Relaxed structures: amorphous Lu0.9La0.1O1.5 on GaN

The learned potential PET-MAD made the insulator by melting and quenching. DFT then relaxed each cell, the stacks only partly.

A periodic stack with two interfaces, and hydrogen caps where the channel is cut (Ga120H18La4Lu36N120O69), relaxed in r2SCAN:
367
Lattice="9.5674 5.5237 0 -9.5674 5.5237 0 0 0 45.5634" pbc="T T T"
Ga 3.197 5.54 -0.003
Ga -6.422 5.589 0.011
Ga 4.809 2.785 0.135
Ga -1.587 8.31 0.132
Ga -4.783 2.77 0.241
Ga 1.587 2.769 0.28
N -0.067 1.879 0.491
N -4.789 4.639 0.573
N -1.604 4.641 0.551
N 1.576 4.629 0.613
N 7.979 4.661 0.647
N 6.377 7.344 0.594
N 3.179 1.874 0.737
N -7.98 4.634 0.651
N 4.791 4.652 0.657
N -3.184 7.352 0.705
N 0.057 7.392 0.652
N 3.201 7.364 0.687
Ga -1.597 4.609 2.52
Ga -0.034 1.834 2.552
Ga -4.778 4.625 2.586
Ga 1.588 4.625 2.603
Ga 4.792 4.619 2.587
Ga 7.97 4.617 2.579
Ga 6.394 7.347 2.571
Ga -3.185 7.355 2.615
Ga 0.012 7.367 2.586
Ga 3.18 7.362 2.627
Ga 1.586 10.128 2.581
Ga -6.37 7.364 2.659
N 0 0 3.237
N -4.784 2.762 3.237
N -1.595 2.762 3.237
N 1.595 2.762 3.237
N 4.784 2.762 3.237
N -6.378 5.524 3.237
N -3.189 5.524 3.237
N 0 5.524 3.237
N 3.189 5.524 3.237
N 6.378 5.524 3.237
N -1.595 8.286 3.237
N 1.595 8.286 3.237
Ga 0 0 5.194
Ga -4.784 2.762 5.194
Ga -1.595 2.762 5.194
Ga 1.595 2.762 5.194
Ga 4.784 2.762 5.194
Ga -6.378 5.524 5.194
Ga -3.189 5.524 5.194
Ga 0 5.524 5.194
Ga 3.189 5.524 5.194
Ga 6.378 5.524 5.194
Ga -1.595 8.286 5.194
Ga 1.595 8.286 5.194
N -3.189 1.841 5.835
N 0 1.841 5.835
N 3.189 1.841 5.835
N -7.973 4.603 5.835
N -4.784 4.603 5.835
N -1.595 4.603 5.835
N 1.595 4.603 5.835
N 4.784 4.603 5.835
N 7.973 4.603 5.835
N -3.189 7.365 5.835
N 0 7.365 5.835
N 3.189 7.365 5.835
Ga -3.189 1.841 7.792
Ga 0 1.841 7.792
Ga 3.189 1.841 7.792
Ga -7.973 4.603 7.792
Ga -4.784 4.603 7.792
Ga -1.595 4.603 7.792
Ga 1.595 4.603 7.792
Ga 4.784 4.603 7.792
Ga 7.973 4.603 7.792
Ga -3.189 7.365 7.792
Ga 0 7.365 7.792
Ga 3.189 7.365 7.792
N 0 0 8.432
N -4.784 2.762 8.432
N -1.595 2.762 8.432
N 1.595 2.762 8.432
N 4.784 2.762 8.432
N -6.378 5.524 8.432
N -3.189 5.524 8.432
N 0 5.524 8.432
N 3.189 5.524 8.432
N 6.378 5.524 8.432
N -1.595 8.286 8.432
N 1.595 8.286 8.432
Ga 0 0 10.389
Ga -4.784 2.762 10.389
Ga -1.595 2.762 10.389
Ga 1.595 2.762 10.389
Ga 4.784 2.762 10.389
Ga -6.378 5.524 10.389
Ga -3.189 5.524 10.389
Ga 0 5.524 10.389
Ga 3.189 5.524 10.389
Ga 6.378 5.524 10.389
Ga -1.595 8.286 10.389
Ga 1.595 8.286 10.389
N -3.189 1.841 11.029
N 0 1.841 11.029
N 3.189 1.841 11.029
N -7.973 4.603 11.029
N -4.784 4.603 11.029
N -1.595 4.603 11.029
N 1.595 4.603 11.029
N 4.784 4.603 11.029
N 7.973 4.603 11.029
N -3.189 7.365 11.029
N 0 7.365 11.029
N 3.189 7.365 11.029
H -3.189 1.841 12.049
H 0 1.841 12.049
H 3.189 1.841 12.049
H -7.973 4.603 12.049
H -1.595 4.603 12.049
H 4.784 4.603 12.049
H -3.189 7.365 12.049
H 0 7.365 12.049
H 3.189 7.365 12.049
H -3.189 1.841 16.009
H 0 1.841 16.009
H 3.189 1.841 16.009
H -7.973 4.603 16.009
H -1.595 4.603 16.009
H 4.784 4.603 16.009
H -3.189 7.365 16.009
H 0 7.365 16.009
H 3.189 7.365 16.009
N -3.189 1.841 17.029
N 0 1.841 17.029
N 3.189 1.841 17.029
N -7.973 4.603 17.029
N -4.784 4.603 17.029
N -1.595 4.603 17.029
N 1.595 4.603 17.029
N 4.784 4.603 17.029
N 7.973 4.603 17.029
N -3.189 7.365 17.029
N 0 7.365 17.029
N 3.189 7.365 17.029
Ga 0 0 17.669
Ga -4.784 2.762 17.669
Ga -1.595 2.762 17.669
Ga 1.595 2.762 17.669
Ga 4.784 2.762 17.669
Ga -6.378 5.524 17.669
Ga -3.189 5.524 17.669
Ga 0 5.524 17.669
Ga 3.189 5.524 17.669
Ga 6.378 5.524 17.669
Ga -1.595 8.286 17.669
Ga 1.595 8.286 17.669
N 0 0 19.626
N -4.784 2.762 19.626
N -1.595 2.762 19.626
N 1.595 2.762 19.626
N 4.784 2.762 19.626
N -6.378 5.524 19.626
N -3.189 5.524 19.626
N 0 5.524 19.626
N 3.189 5.524 19.626
N 6.378 5.524 19.626
N -1.595 8.286 19.626
N 1.595 8.286 19.626
Ga -3.189 1.841 20.266
Ga 0 1.841 20.266
Ga 3.189 1.841 20.266
Ga -7.973 4.603 20.266
Ga -4.784 4.603 20.266
Ga -1.595 4.603 20.266
Ga 1.595 4.603 20.266
Ga 4.784 4.603 20.266
Ga 7.973 4.603 20.266
Ga -3.189 7.365 20.266
Ga 0 7.365 20.266
Ga 3.189 7.365 20.266
N -3.189 1.841 22.223
N 0 1.841 22.223
N 3.189 1.841 22.223
N -7.973 4.603 22.223
N -4.784 4.603 22.223
N -1.595 4.603 22.223
N 1.595 4.603 22.223
N 4.784 4.603 22.223
N 7.973 4.603 22.223
N -3.189 7.365 22.223
N 0 7.365 22.223
N 3.189 7.365 22.223
Ga 0 0 22.863
Ga -4.784 2.762 22.863
Ga -1.595 2.762 22.863
Ga 1.595 2.762 22.863
Ga 4.784 2.762 22.863
Ga -6.378 5.524 22.863
Ga -3.189 5.524 22.863
Ga 0 5.524 22.863
Ga 3.189 5.524 22.863
Ga 6.378 5.524 22.863
Ga -1.595 8.286 22.863
Ga 1.595 8.286 22.863
N 0 0 24.82
N -4.784 2.762 24.82
N -1.595 2.762 24.82
N 1.595 2.762 24.82
N 4.784 2.762 24.82
N -6.378 5.524 24.82
N -3.189 5.524 24.82
N 0 5.524 24.82
N 3.189 5.524 24.82
N 6.378 5.524 24.82
N -1.595 8.286 24.82
N 1.595 8.286 24.82
Ga 0.005 1.85 25.461
Ga -7.962 4.596 25.473
Ga -4.784 4.598 25.466
Ga -1.594 4.597 25.464
Ga 1.598 4.604 25.474
Ga 4.789 4.595 25.486
Ga 7.972 4.611 25.472
Ga -6.383 7.361 25.485
Ga -3.191 7.362 25.467
Ga -0.004 7.365 25.46
Ga 3.183 7.364 25.486
Ga 6.373 7.356 25.471
N 0.02 1.863 27.397
N -4.768 4.568 27.405
N -1.585 4.557 27.411
N 1.604 4.617 27.426
N 7.989 4.632 27.432
N -6.399 7.335 27.441
N -3.193 7.333 27.409
N -0.045 7.35 27.398
N 6.354 7.31 27.419
N 3.164 7.35 27.438
N 1.63 10.093 27.42
N 4.804 4.547 27.455
Ga -1.608 2.701 28.036
Ga -9.506 5.547 27.995
Ga -3.178 5.483 28.036
Ga -0.012 5.515 28.013
Ga -1.626 8.295 28.039
Ga 1.594 2.788 28.096
Ga -6.335 5.479 28.082
Ga 3.217 5.514 28.079
Ga 6.374 5.487 28.099
Ga -4.788 8.205 28.083
Ga 1.54 8.252 28.086
Ga 4.775 8.259 28.069
O 0.262 0.174 29.815
O -1.778 2.583 29.862
O 1.63 2.914 29.948
O -3.098 5.398 29.861
O 3.342 5.352 29.908
O -0.056 5.503 29.905
O -4.782 8.01 29.942
O 1.294 8.141 29.905
O 4.752 8.14 29.895
O -1.683 8.509 29.855
O -6.178 5.456 29.953
O 6.353 5.386 30.073
Lu -7.664 6.529 30.934
Lu -1.582 4.361 30.998
Lu -1.206 10.34 30.96
Lu 4.77 4.199 31.051
Lu 1.633 4.764 31.077
Lu 6.252 7.324 31.132
Lu -0.434 7.377 31.106
Lu -4.279 6.335 31.304
La 3.012 8.719 31.326
O -7.899 4.883 32.327
O -1.943 6.132 32.302
O -4.901 4.582 32.398
O 0.174 3.867 32.457
O 3.216 4.74 32.547
O 7.809 6.18 32.504
O -6.288 7.139 32.541
O -0.76 8.967 32.474
O -2.441 3.158 32.556
O 1.161 6.669 32.555
O 5.574 3.218 32.994
O 4.889 7.062 32.99
Lu -0.713 2.276 33.71
Lu -6.43 5.418 33.882
Lu -0.457 5.577 33.874
Lu 3.144 3.18 34.025
Lu -3.905 3.506 34.036
La 6.197 5.322 34.035
Lu 2.881 6.51 33.959
O 2.965 8.689 34.17
La 0.538 9.041 34.293
Lu -3.351 7.437 34.713
O -4.338 5.447 34.789
O -1.548 3.949 34.874
O -1.249 7.303 34.892
O -8.301 5.657 35.004
O 1.253 3.049 35.171
O 3.712 4.968 35.281
O -1.835 1.194 35.384
O 1.111 6.337 35.388
O -5.398 7.686 35.593
O 6.555 3.886 35.789
Lu 1.705 4.678 36.642
O -3.796 3.221 36.66
Lu 1.645 1.349 36.759
Lu -1.69 3.032 36.757
Lu -4.515 5.239 36.955
Lu 7.934 5.166 36.99
Lu -0.763 6.955 36.976
Lu 4.655 3.795 37.058
O -2.852 6.604 37.148
O -0.321 9.066 37.427
O -0.298 4.724 37.581
O -6.556 5.481 37.554
O -0.41 1.342 37.787
O 2.561 3.011 37.762
O 3.259 5.423 38.063
O 6.159 5.423 38.097
La 4.444 7.105 38.864
O -4.338 8.356 38.884
O -4.232 5.044 39.121
O -0.814 7.009 39.198
Lu -3.012 6.73 39.408
O 2.562 8.475 39.443
Lu -6.337 4.923 39.616
Lu 0.345 8.835 39.658
Lu 2.755 3.833 39.833
Lu -0.234 4.906 39.81
Lu 6.208 4.331 39.942
Lu -0.471 1.354 39.966
O 0.751 3.037 40.043
O 8.263 4.796 40.346
O -2.346 2.36 40.366
O -8.255 5.341 40.548
O 1.571 5.547 40.701
O 4.637 5.467 40.707
O -1.995 5.267 41.001
O -2.913 8.109 41.36
O 3.67 2.832 41.451
O -5.441 4.671 41.669
Lu -3.175 3.695 41.799
O 0.227 8.273 41.79
Lu 1.622 6.65 42.514
Lu -7.657 4.583 42.557
Lu -5.072 6.728 42.559
Lu -1.629 6.74 42.551
Lu -1.445 9.874 42.557
Lu 4.52 4.48 42.674
O -2.361 3.004 43.617
O 6.386 5.255 43.581
O -3.287 5.787 43.578
O 0.053 5.806 43.644
O 0.103 10.832 43.628
O 3.108 5.59 43.729
O -6.632 5.964 43.812
O 2.188 8.38 43.788
O 4.687 2.794 43.928
O -1.615 8.321 43.919
Ga -1.718 2.838 45.295
Ga 6.387 5.494 45.423
Ga -3.188 5.578 45.419
Ga -0.01 5.58 45.474
Ga 1.645 8.325 45.541
Ga 0.007 11.038 45.458

A periodic stack with two interfaces, and hydrogen caps where the channel is cut (Ga120H18La4Lu36N120O69), relaxed in r2SCAN:
367
Lattice="9.5674 5.5237 0 -9.5674 5.5237 0 0 0 44.9875" pbc="T T T"
Ga 1.531 2.686 0.046
Ga 4.732 2.799 0.037
Ga -3.219 5.544 0.03
Ga 3.143 5.508 0.046
Ga 6.296 5.542 0.039
Ga -6.418 5.535 0.375
N -3.243 1.882 0.606
N 1.548 4.547 0.647
N -4.814 4.596 0.644
N -1.629 4.571 0.611
N -3.234 7.378 0.644
N -0.03 7.356 0.599
N 1.538 10.122 0.621
N -0.058 1.777 0.666
N 3.162 1.846 0.717
N 4.733 4.607 0.706
N 7.885 4.573 0.658
N 3.156 7.362 0.655
Ga -0.015 1.833 2.591
Ga -3.194 1.852 2.56
Ga -4.767 4.587 2.62
Ga -1.592 4.593 2.567
Ga 1.588 4.6 2.589
Ga 4.78 4.608 2.615
Ga 7.956 4.596 2.586
Ga -3.19 7.374 2.585
Ga -0.007 7.363 2.561
Ga 3.188 7.366 2.582
Ga 1.563 10.114 2.615
Ga 3.189 1.864 2.656
N 0 0 3.237
N -4.784 2.762 3.237
N -1.595 2.762 3.237
N 1.595 2.762 3.237
N 4.784 2.762 3.237
N -6.378 5.524 3.237
N -3.189 5.524 3.237
N 0 5.524 3.237
N 3.189 5.524 3.237
N 6.378 5.524 3.237
N -1.595 8.286 3.237
N 1.595 8.286 3.237
Ga 0 0 5.194
Ga -4.784 2.762 5.194
Ga -1.595 2.762 5.194
Ga 1.595 2.762 5.194
Ga 4.784 2.762 5.194
Ga -6.378 5.524 5.194
Ga -3.189 5.524 5.194
Ga 0 5.524 5.194
Ga 3.189 5.524 5.194
Ga 6.378 5.524 5.194
Ga -1.595 8.286 5.194
Ga 1.595 8.286 5.194
N -3.189 1.841 5.835
N 0 1.841 5.835
N 3.189 1.841 5.835
N -7.973 4.603 5.835
N -4.784 4.603 5.835
N -1.595 4.603 5.835
N 1.595 4.603 5.835
N 4.784 4.603 5.835
N 7.973 4.603 5.835
N -3.189 7.365 5.835
N 0 7.365 5.835
N 3.189 7.365 5.835
Ga -3.189 1.841 7.792
Ga 0 1.841 7.792
Ga 3.189 1.841 7.792
Ga -7.973 4.603 7.792
Ga -4.784 4.603 7.792
Ga -1.595 4.603 7.792
Ga 1.595 4.603 7.792
Ga 4.784 4.603 7.792
Ga 7.973 4.603 7.792
Ga -3.189 7.365 7.792
Ga 0 7.365 7.792
Ga 3.189 7.365 7.792
N 0 0 8.432
N -4.784 2.762 8.432
N -1.595 2.762 8.432
N 1.595 2.762 8.432
N 4.784 2.762 8.432
N -6.378 5.524 8.432
N -3.189 5.524 8.432
N 0 5.524 8.432
N 3.189 5.524 8.432
N 6.378 5.524 8.432
N -1.595 8.286 8.432
N 1.595 8.286 8.432
Ga 0 0 10.389
Ga -4.784 2.762 10.389
Ga -1.595 2.762 10.389
Ga 1.595 2.762 10.389
Ga 4.784 2.762 10.389
Ga -6.378 5.524 10.389
Ga -3.189 5.524 10.389
Ga 0 5.524 10.389
Ga 3.189 5.524 10.389
Ga 6.378 5.524 10.389
Ga -1.595 8.286 10.389
Ga 1.595 8.286 10.389
N -3.189 1.841 11.029
N 0 1.841 11.029
N 3.189 1.841 11.029
N -7.973 4.603 11.029
N -4.784 4.603 11.029
N -1.595 4.603 11.029
N 1.595 4.603 11.029
N 4.784 4.603 11.029
N 7.973 4.603 11.029
N -3.189 7.365 11.029
N 0 7.365 11.029
N 3.189 7.365 11.029
H -3.189 1.841 12.049
H 0 1.841 12.049
H 3.189 1.841 12.049
H -7.973 4.603 12.049
H -1.595 4.603 12.049
H 4.784 4.603 12.049
H -3.189 7.365 12.049
H 0 7.365 12.049
H 3.189 7.365 12.049
H -3.189 1.841 16.009
H 0 1.841 16.009
H 3.189 1.841 16.009
H -7.973 4.603 16.009
H -1.595 4.603 16.009
H 4.784 4.603 16.009
H -3.189 7.365 16.009
H 0 7.365 16.009
H 3.189 7.365 16.009
N -3.189 1.841 17.029
N 0 1.841 17.029
N 3.189 1.841 17.029
N -7.973 4.603 17.029
N -4.784 4.603 17.029
N -1.595 4.603 17.029
N 1.595 4.603 17.029
N 4.784 4.603 17.029
N 7.973 4.603 17.029
N -3.189 7.365 17.029
N 0 7.365 17.029
N 3.189 7.365 17.029
Ga 0 0 17.669
Ga -4.784 2.762 17.669
Ga -1.595 2.762 17.669
Ga 1.595 2.762 17.669
Ga 4.784 2.762 17.669
Ga -6.378 5.524 17.669
Ga -3.189 5.524 17.669
Ga 0 5.524 17.669
Ga 3.189 5.524 17.669
Ga 6.378 5.524 17.669
Ga -1.595 8.286 17.669
Ga 1.595 8.286 17.669
N 0 0 19.626
N -4.784 2.762 19.626
N -1.595 2.762 19.626
N 1.595 2.762 19.626
N 4.784 2.762 19.626
N -6.378 5.524 19.626
N -3.189 5.524 19.626
N 0 5.524 19.626
N 3.189 5.524 19.626
N 6.378 5.524 19.626
N -1.595 8.286 19.626
N 1.595 8.286 19.626
Ga -3.189 1.841 20.266
Ga 0 1.841 20.266
Ga 3.189 1.841 20.266
Ga -7.973 4.603 20.266
Ga -4.784 4.603 20.266
Ga -1.595 4.603 20.266
Ga 1.595 4.603 20.266
Ga 4.784 4.603 20.266
Ga 7.973 4.603 20.266
Ga -3.189 7.365 20.266
Ga 0 7.365 20.266
Ga 3.189 7.365 20.266
N -3.189 1.841 22.223
N 0 1.841 22.223
N 3.189 1.841 22.223
N -7.973 4.603 22.223
N -4.784 4.603 22.223
N -1.595 4.603 22.223
N 1.595 4.603 22.223
N 4.784 4.603 22.223
N 7.973 4.603 22.223
N -3.189 7.365 22.223
N 0 7.365 22.223
N 3.189 7.365 22.223
Ga 0 0 22.863
Ga -4.784 2.762 22.863
Ga -1.595 2.762 22.863
Ga 1.595 2.762 22.863
Ga 4.784 2.762 22.863
Ga -6.378 5.524 22.863
Ga -3.189 5.524 22.863
Ga 0 5.524 22.863
Ga 3.189 5.524 22.863
Ga 6.378 5.524 22.863
Ga -1.595 8.286 22.863
Ga 1.595 8.286 22.863
N 0 0 24.82
N -4.784 2.762 24.82
N -1.595 2.762 24.82
N 1.595 2.762 24.82
N 4.784 2.762 24.82
N -6.378 5.524 24.82
N -3.189 5.524 24.82
N 0 5.524 24.82
N 3.189 5.524 24.82
N 6.378 5.524 24.82
N -1.595 8.286 24.82
N 1.595 8.286 24.82
Ga -3.189 1.872 25.418
Ga 4.763 4.588 25.423
Ga -1.57 10.119 25.405
Ga 0.017 1.845 25.485
Ga 3.194 1.845 25.487
Ga -4.771 4.619 25.485
Ga -1.589 4.614 25.473
Ga 1.604 4.604 25.478
Ga -3.194 7.358 25.462
Ga 0.004 7.352 25.471
Ga 3.196 7.377 25.484
Ga 1.595 10.121 25.49
N -3.159 1.872 27.384
N 0.077 1.858 27.447
N -1.536 4.605 27.397
N 1.701 4.621 27.421
N 4.812 4.612 27.378
N 8.01 4.627 27.364
N -4.717 4.666 27.427
N 0.003 7.321 27.409
N -6.325 7.383 27.432
N -3.167 7.373 27.374
N 3.254 7.423 27.429
N 1.589 10.108 27.45
Ga 6.401 5.545 27.652
Ga -1.547 2.782 28.022
Ga -6.348 5.525 28.033
Ga -1.591 8.284 27.979
Ga 0.005 0.014 28.084
Ga 1.69 2.8 28.098
Ga -4.725 2.852 28.097
Ga 0.077 5.466 28.084
Ga -3.095 5.572 28.131
Ga 3.275 5.591 28.079
Ga 1.594 8.223 28.078
Ga -4.702 8.303 28.106
O -1.514 2.703 29.829
O -1.713 8.485 29.765
O 4.915 2.906 29.9
O -4.366 3.041 29.881
O 0.38 5.286 29.902
O -6.518 5.536 29.857
O -2.674 5.662 29.91
O 3.567 5.76 29.886
O 1.419 8.065 29.885
O 1.811 2.841 30.004
O 9.366 5.538 29.958
Lu 1.554 9.873 30.853
Lu 0.117 1.912 30.953
Lu -5.936 7.267 30.967
Lu -2.683 3.93 31.116
La -0.741 6.839 31.091
Lu 2.156 4.853 31.191
Lu 4.656 7.066 31.256
Lu -2.053 9.824 31.28
O 6.261 5.866 32.021
O -0.231 9.293 32.129
O 1.459 0.857 32.335
O -1.037 2.838 32.498
O 3.164 3.36 32.451
O 2.516 9.054 32.6
O -3.949 2.997 32.691
O -2.063 5.495 32.743
O 0.797 5.748 32.726
O 3.502 6.024 32.67
O -5.097 6.322 32.742
O -2.983 8.751 32.952
Lu 4.864 4.473 33.474
Lu -5.359 4.33 33.641
Lu -2.483 1.621 33.732
Lu -3.378 6.819 33.792
Lu 2.123 7.213 33.787
Lu 0.702 10.27 33.767
Lu -0.523 4.476 33.944
Lu 2.658 1.974 34.008
O 8.69 5.825 34.72
O -7.086 5.534 34.773
O 4.585 2.725 35
O 5.723 5.79 35.026
O 3.673 8.37 35.017
O 0.671 8.533 35.051
O -1.741 2.979 35.166
O 1.249 2.99 35.346
O -4.126 5.469 35.405
O 2.325 5.944 35.518
O -1.067 5.791 35.62
La -2.128 9.717 36.117
Lu -0.252 1.68 36.412
Lu 4.344 6.933 36.387
Lu -2.559 4.361 36.564
Lu 0.499 7.019 36.573
La -6.89 4.369 36.706
Lu 2.319 4.291 36.846
Lu -4.674 7.078 36.96
O 7.931 5.776 37.492
O 2.392 7.836 37.485
O -4.059 2.931 37.562
O -1.017 3.112 37.797
O -0.58 8.46 37.84
O -3.423 8.57 37.794
O 3.322 2.742 37.892
O 3.958 5.497 37.911
O -8.46 5.951 37.855
O 0.983 5.423 38.131
O -5.672 5.593 38.243
O -2.992 5.759 38.202
La 6.904 7.029 39.127
Lu -1.968 7.377 39.06
Lu 2.462 6.824 39.326
Lu 0.204 10.115 39.261
Lu 4.739 4.058 39.359
Lu -0.29 4.233 39.407
Lu -4.327 4.335 39.407
Lu -6.993 6.876 39.435
O -2.355 3.59 40.267
O 3.986 8.122 40.281
O 1.07 8.268 40.364
O 0.979 2.919 40.475
O 5.813 5.55 40.523
O 8.48 5.739 40.458
O 3.877 2.562 40.634
O 3.129 5.267 40.596
O -0.988 6.003 40.562
O -2.904 8.415 40.608
O -7.979 5.483 40.761
O -5.14 5.371 41.048
Lu 2.85 9.397 41.648
Lu 0.161 1.399 41.935
Lu 7.336 4.598 41.943
Lu -4.142 7.111 41.872
Lu 2.69 3.693 42.047
Lu 4.491 6.506 41.997
Lu 0.003 7.347 42.099
Lu -1.813 4.507 42.176
O -1.372 2.67 43.077
O -0.082 5.473 43.121
O -1.697 8.248 43.069
O 1.565 8.385 43.123
O 4.417 8.407 43.072
O 1.582 2.304 43.249
O 4.469 2.823 43.222
O 9.131 5.315 43.159
O 3.095 5.455 43.226
O -3.242 5.608 43.187
O 6.066 5.643 43.219
Ga -1.606 2.703 44.923
Ga 9.455 5.473 44.947
Ga -1.646 8.278 44.937
Ga 1.591 8.266 44.947
Ga 4.711 8.291 44.877
Ga -0.017 5.485 44.97
